Relaxed surfaces of SrSn3Se4 (R-3m)

Miller indices refer to the conventional cell with roughly a = 4.3 Å, c = 42.0 Å. A slab's termination, or an adsorbate's site, needn't be the most stable one. Unless it was free, the lattice is the bulk crystal's, which may come from another functional.

A (01-15) slab (24 Se, 18 Sn and 6 Sr atoms), relaxed in r2SCAN:
48
Lattice="8.634 0 0 2.1585 15.4212 0 0 0 25.6596" pbc="T T F"
Sn 6.454 3.932 8.161
Se 8.505 2.122 8.349
Sn 6.503 0.131 8.427
Se 4.477 2.09 8.374
Sn 4.276 14.775 8.474
Se 2.316 12.886 8.823
Se 6.413 12.946 8.972
Sr 8.697 10.94 9.425
Sr 4.356 10.761 9.486
Se 6.618 8.746 9.829
Se 2.121 8.656 9.862
Sn 8.545 6.823 10.385
Sn 4.103 6.48 10.49
Se 6.45 4.436 10.85
Se 2.235 4.435 10.94
Sn 8.619 2.432 11.04
Se 2.142 0.211 11.064
Sn 4.248 2.455 11.091
Se 6.537 0.182 11.161
Sn 6.482 13.75 11.657
Sn 2.166 13.736 11.779
Se 4.347 11.541 12.508
Se 8.64 11.578 12.474
Sr 2.159 9.379 12.83
Sr 6.476 9.379 12.83
Se 4.311 7.18 13.186
Se 8.604 7.216 13.151
Sn 2.151 5.022 13.88
Sn 6.469 5.007 14.003
Se 4.256 3.155 14.499
Sn 2.174 0.904 14.62
Sn 6.545 0.881 14.569
Se 8.651 3.125 14.595
Se 2.082 14.322 14.72
Se 6.501 14.321 14.81
Sn 8.848 12.278 15.169
Sn 4.406 11.934 15.275
Se 6.333 10.011 15.831
Se 2.196 10.101 15.798
Sr 4.254 7.817 16.235
Sr 8.595 7.996 16.174
Se 6.538 5.811 16.687
Se 2.001 5.871 16.836
Sn 4.29 3.205 17.233
Sn 8.675 3.982 17.186
Se 2.287 1.214 17.311
Se 6.316 1.246 17.286
Sn 6.497 14.826 17.498

A (0 1 -1 11) slab (32 Se, 24 Sn and 8 Sr atoms), relaxed in r2SCAN:
64
Lattice="8.634 0 0 2.1585 19.6699 0 0 0 26.1246" pbc="T T F"
Sn 8.568 15.271 7.979
Se 1.948 17.077 8.14
Se 6.61 17.129 8.148
Sn 8.609 19.069 8.423
Sn 2.155 0.089 8.507
Se 4.215 1.928 8.664
Se 8.774 1.96 8.681
Sr 6.507 3.963 8.956
Sr 2.187 4.166 9.001
Se 8.554 6.246 9.394
Se 4.479 6.182 9.455
Sn 6.566 8.075 9.825
Sn 2.091 8.528 9.916
Se 8.77 10.405 10.158
Se 4.213 10.517 10.191
Sn 2.167 12.324 10.556
Sn 6.219 12.597 10.617
Se 8.552 14.744 10.713
Se 4.393 14.586 10.799
Sn 2.053 16.735 10.867
Sn 6.405 16.663 10.883
Se 4.291 19.035 11.214
Se 8.696 18.952 11.271
Sr 4.331 1.448 11.688
Sr 8.662 1.495 11.72
Se 6.476 3.643 11.957
Se 2.22 3.689 11.983
Sn 4.373 5.598 12.223
Sn 8.665 5.649 12.387
Se 2.134 7.872 12.697
Se 6.539 7.851 12.694
Sn 8.636 9.964 13.021
Sn 4.315 9.962 13.103
Se 2.183 12.055 13.427
Se 6.412 12.076 13.43
Sn 4.286 14.278 13.738
Sn 8.578 14.329 13.902
Se 2.097 16.238 14.142
Se 6.475 16.283 14.167
Sr 4.289 18.432 14.405
Sr 8.62 18.479 14.437
Se 8.66 0.892 14.911
Se 4.255 0.975 14.854
Sn 6.546 3.264 15.241
Sn 2.264 3.192 15.258
Se 8.558 5.34 15.325
Se 4.399 5.183 15.412
Sn 6.732 7.33 15.508
Sn 2.15 7.603 15.569
Se 8.738 9.409 15.933
Se 4.181 9.522 15.966
Sn 2.226 11.399 16.208
Sn 6.385 11.852 16.299
Se 4.397 13.681 16.731
Se 8.473 13.745 16.669
Sr 2.13 15.761 17.123
Sr 6.444 15.964 17.169
Se 4.177 17.967 17.444
Se 8.736 17.999 17.461
Sn 8.637 0.168 17.618
Sn 4.342 0.857 17.702
Se 6.341 2.798 17.977
Se 2.369 2.85 17.984
Sn 4.383 4.656 18.146

A (0001) slab (8 Se, 6 Sn and 2 Sr atoms), relaxed in r2SCAN:
16
Lattice="4.317 0 0 0 7.4773 0 0 0 29.5063" pbc="T T F"
Sn 0 0.016 7.967
Se 0 5.195 9.262
Se 2.159 1.182 9.374
Sn 2.159 6.159 10.882
Sn 0 2.361 11.36
Se 0 0.07 12.888
Se 2.159 3.68 12.924
Sr 2.159 1.246 14.753
Sr 0 4.985 14.753
Se 0 2.422 16.619
Se 2.159 6.289 16.582
Sn 0 0.131 18.146
Sn 2.159 3.811 18.625
Se 2.159 1.311 20.133
Se 0 4.775 20.244
Sn 0 2.477 21.539
